Relaxed surfaces of TcRu3 (Pmma)

Miller indices refer to the conventional cell with roughly a = 4.3 Å, b = 2.7 Å, c = 9.4 Å. A slab's termination, or an adsorbate's site, needn't be the most stable one. Unless it was free, the lattice is the bulk crystal's, which may come from another functional.

A (100) slab (18 Ru and 6 Tc atoms), relaxed in r2SCAN:
24
Lattice="2.7119 0 0 0 9.4126 0 0 0 25.1373" pbc="T T F"
Tc 0 0.792 7.314
Ru 1.356 3.161 7.311
Ru 0 5.478 7.304
Ru 1.356 7.832 7.291
Ru 1.356 1.562 9.339
Ru 1.356 6.264 9.339
Tc 0 8.65 9.317
Ru 0 3.926 9.352
Tc 0 0.777 11.53
Ru 1.356 3.153 11.482
Ru 0 5.495 11.484
Ru 1.356 7.837 11.485
Tc 0 8.635 13.607
Ru 1.356 1.575 13.652
Ru 0 3.917 13.653
Ru 1.356 6.26 13.656
Tc 0 0.763 15.821
Ru 1.356 3.148 15.799
Ru 0 5.486 15.785
Ru 1.356 7.85 15.798
Ru 1.356 1.58 17.846
Ru 0 3.934 17.834
Ru 1.356 6.252 17.826
Tc 0 8.621 17.823

A (001) slab (12 Ru and 4 Tc atoms), relaxed in r2SCAN with the first 8 atoms held:
16
Lattice="2.7119 0 0 0 4.2789 0 0 0 31.6863" pbc="T T F"
Ru 1.356 3.209 11.901
Tc 0 1.07 12.701
Tc 0 3.209 14.253
Ru 1.356 1.07 15.054
Ru 1.356 3.209 16.633
Ru 0 1.07 17.396
Ru 0 3.209 18.971
Ru 1.356 1.07 19.734
Ru 1.356 3.209 7.32
Ru 0 1.07 7.976
Ru 0 3.209 9.535
Ru 1.356 1.07 10.289
Ru 1.356 3.209 21.337
Tc 0 1.07 22.143
Tc 0 3.209 23.648
Ru 1.356 1.07 24.383

A (201) slab (30 Ru and 10 Tc atoms), relaxed in r2SCAN with the first 16 atoms held:
40
Lattice="2.7119 0 0 0 19.3053 0 0 0 24.702" pbc="T T F"
Tc 0 10.647 10.352
Tc 0 18.786 10.696
Ru 1.356 8.352 10.873
Ru 1.356 16.465 11.223
Ru 0 6.069 11.392
Ru 0 14.185 11.742
Ru 1.356 3.788 11.911
Ru 1.356 11.901 12.261
Tc 0 1.468 12.438
Tc 0 9.607 12.782
Ru 1.356 18.479 12.96
Ru 1.356 7.287 13.31
Ru 0 16.195 13.479
Ru 0 5.007 13.828
Ru 1.356 13.915 13.997
Ru 1.356 2.723 14.347
Ru 0 5.048 7.361
Ru 0 13.185 7.712
Ru 1.356 2.893 7.83
Ru 1.356 10.995 8.178
Tc 0 0.533 8.374
Tc 0 8.657 8.722
Ru 1.356 17.528 8.88
Ru 1.356 6.388 9.096
Ru 0 15.265 9.329
Ru 0 4.043 9.661
Ru 1.356 12.947 9.816
Ru 1.356 1.764 10.152
Tc 0 11.598 14.56
Tc 0 0.441 14.874
Ru 1.356 9.325 15.046
Ru 1.356 17.388 15.399
Ru 0 6.981 15.605
Ru 0 15.14 15.817
Ru 1.356 4.737 15.996
Ru 1.356 12.849 16.347
Tc 0 2.381 16.493
Tc 0 10.501 16.851
Ru 1.356 0.179 17.002
Ru 1.356 8.306 17.357

A (101) slab (18 Ru and 6 Tc atoms), relaxed in r2SCAN:
24
Lattice="2.7119 0 0 0 10.3395 0 0 0 25.4832" pbc="T T F"
Ru 1.356 0.083 7.366
Ru 0 4.514 7.697
Tc 0 8.35 8.291
Ru 1.356 2.475 8.509
Ru 1.356 6.165 9.129
Tc 0 0.237 9.493
Ru 0 3.98 10.142
Ru 1.356 8.465 10.467
Ru 1.356 1.878 11.104
Ru 0 6.315 11.424
Tc 0 10.088 12.13
Ru 1.356 4.218 12.423
Ru 1.356 7.892 13.06
Tc 0 2.022 13.353
Ru 0 5.795 14.059
Ru 1.356 10.232 14.379
Ru 1.356 3.645 15.016
Ru 0 8.13 15.341
Tc 0 1.534 15.99
Ru 1.356 5.946 16.354
Ru 1.356 9.635 16.974
Tc 0 3.761 17.193
Ru 0 7.596 17.786
Ru 1.356 1.688 18.118
